Relaxed structures: monolayer GeS on NbS2

The learned potential PET-MAD placed the sheet on the contact. DFT then relaxed the sheet and the contact's outer planes.

The sheet on a slab of the contact (Ge14Nb24S62), relaxed in r2SCAN+rVV10:
100
Lattice="3.5325 9.2134 0 -10.5975 4.6067 0 0 0 28.9869" pbc="T T F"
S -3.533 1.536 7.136
S -0.294 1.919 7.136
S -8.831 3.839 7.136
S -5.593 4.223 7.136
S -2.355 4.607 7.136
S 0.883 4.991 7.136
S -7.654 6.91 7.136
S -4.416 7.294 7.136
S -1.177 7.678 7.136
S 2.061 8.062 7.136
S -6.476 9.981 7.136
S -3.238 10.365 7.136
Nb -1.766 0.768 8.706
Nb -7.065 3.071 8.706
Nb -3.827 3.455 8.706
Nb -0.589 3.839 8.706
Nb -9.126 5.758 8.706
Nb -5.888 6.142 8.706
Nb -2.649 6.526 8.706
Nb 0.589 6.91 8.706
Nb -7.948 8.829 8.706
Nb -4.71 9.213 8.706
Nb -1.472 9.597 8.706
Nb -6.771 11.901 8.706
S -3.533 1.536 10.263
S -0.294 1.919 10.263
S -8.831 3.839 10.263
S -5.593 4.223 10.263
S -2.355 4.607 10.263
S 0.883 4.991 10.263
S -7.654 6.91 10.263
S -4.416 7.294 10.263
S -1.177 7.678 10.263
S 2.061 8.062 10.263
S -6.476 9.981 10.263
S -3.238 10.365 10.263
S -5.247 2.386 13.165
S -2.004 2.773 13.172
S -10.543 4.701 13.161
S -7.301 5.081 13.174
S -4.053 5.454 13.186
S -0.812 5.828 13.186
S -9.352 7.758 13.176
S -6.107 8.137 13.175
S -2.873 8.524 13.167
S 0.354 8.917 13.162
S -8.176 10.816 13.173
S -4.948 11.207 13.166
Nb -1.695 0.868 14.727
Nb -6.994 3.183 14.716
Nb -3.76 3.54 14.731
Nb -0.508 3.91 14.738
Nb -9.063 5.847 14.734
Nb -5.816 6.232 14.738
Nb -2.567 6.633 14.732
Nb 0.679 7.032 14.717
Nb -7.859 8.908 14.734
Nb -4.615 9.309 14.726
Nb -1.387 9.705 14.724
Nb -6.69 12.03 14.709
S -5.258 2.394 16.297
S -2.008 2.774 16.306
S -10.55 4.692 16.308
S -7.304 5.076 16.308
S -4.048 5.46 16.299
S -0.803 5.843 16.283
S -9.35 7.759 16.307
S -6.104 8.142 16.3
S -2.874 8.53 16.299
S 0.348 8.916 16.301
S -8.174 10.833 16.273
S -4.957 11.221 16.278
Ge -7.391 6.735 19.142
Ge -3.868 6.783 19.148
Ge -0.305 2.135 19.181
Ge -3.816 2.19 19.228
Ge -0.324 6.842 19.183
Ge -7.361 11.476 19.219
Ge -3.811 11.457 19.239
S -5.614 5.167 19.529
S -2.08 5.207 19.492
S 1.463 5.244 19.481
S -5.589 9.855 19.507
S -9.142 5.155 19.566
S -2.057 9.827 19.553
S 1.464 9.784 19.572
S -7.369 7.55 21.445
S -3.827 2.945 21.545
S -0.3 2.953 21.476
S -3.84 7.53 21.483
S -0.307 7.513 21.544
S -7.368 12.119 21.585
S -3.83 12.136 21.587
Ge -2.062 4.548 21.802
Ge 1.47 4.54 21.773
Ge -5.601 9.129 21.795
Ge -9.138 4.508 21.892
Ge -5.601 4.533 21.853
Ge -2.073 9.108 21.852
Ge 1.458 9.102 21.888

The sheet on a slab of the contact (Ge12Nb20S52), relaxed in r2SCAN+rVV10:
84
Lattice="3.5325 4.6067 0 -14.1299 9.2134 0 0 0 29.0301" pbc="T T F"
S -0.824 1.689 7.112
S 2.355 3.071 7.112
S -3.65 3.532 7.112
S -0.471 4.914 7.112
S -6.476 5.375 7.112
S -3.297 6.756 7.112
S -9.302 7.217 7.112
S -6.123 8.599 7.112
S -12.128 9.06 7.112
S -8.949 10.442 7.112
Nb 1.177 1.536 8.666
Nb -1.648 3.378 8.666
Nb 1.531 4.76 8.666
Nb -4.474 5.221 8.666
Nb -1.295 6.603 8.666
Nb -7.3 7.064 8.666
Nb -4.121 8.446 8.666
Nb -10.127 8.906 8.666
Nb -6.947 10.288 8.666
Nb -9.773 12.131 8.666
S -0.824 1.689 10.21
S 2.355 3.071 10.21
S -3.65 3.532 10.21
S -0.471 4.914 10.21
S -6.476 5.375 10.21
S -3.297 6.756 10.21
S -9.302 7.217 10.21
S -6.123 8.599 10.21
S -12.128 9.06 10.21
S -8.949 10.442 10.21
S -2.717 1.82 13.132
S 0.456 3.201 13.125
S -5.551 3.657 13.142
S -2.371 5.046 13.147
S -8.373 5.503 13.136
S -5.184 6.884 13.142
S -11.204 7.343 13.134
S -8.019 8.725 13.132
S -14.017 9.189 13.132
S -10.848 10.563 13.136
Nb -1.508 3.334 14.677
Nb 1.67 4.709 14.664
Nb -4.349 5.168 14.686
Nb -1.151 6.562 14.68
Nb -7.161 7.018 14.668
Nb -3.987 8.406 14.684
Nb -9.988 8.854 14.676
Nb -6.813 10.24 14.671
Nb -12.82 10.711 14.673
Nb -9.646 12.085 14.674
S -2.703 1.817 16.217
S 0.464 3.215 16.224
S -5.551 3.651 16.239
S -2.37 5.05 16.229
S -8.374 5.516 16.229
S -5.189 6.886 16.237
S -11.213 7.348 16.221
S -8.009 8.722 16.224
S -14.018 9.192 16.232
S -10.851 10.562 16.219
Ge 0.223 1.679 19.252
Ge -6.85 6.28 19.267
Ge -3.283 6.281 19.255
Ge 0.206 6.313 19.343
Ge -6.786 10.886 19.279
Ge -10.339 10.974 19.301
S -5.057 4.702 19.605
S -1.529 4.664 19.631
S 1.977 4.699 19.594
S -5.059 9.243 19.619
S -12.1 9.332 19.559
S -8.596 9.34 19.613
S 0.243 2.394 21.584
S -10.352 7.033 21.588
S -6.845 6.998 21.595
S -3.281 7.003 21.587
S -10.35 11.675 21.638
S -3.307 2.414 21.672
Ge -5.077 4.018 21.92
Ge -1.518 3.989 21.936
Ge 1.985 4.025 21.91
Ge -8.585 8.62 21.915
Ge -5.064 8.577 21.916
Ge -12.1 8.658 21.878
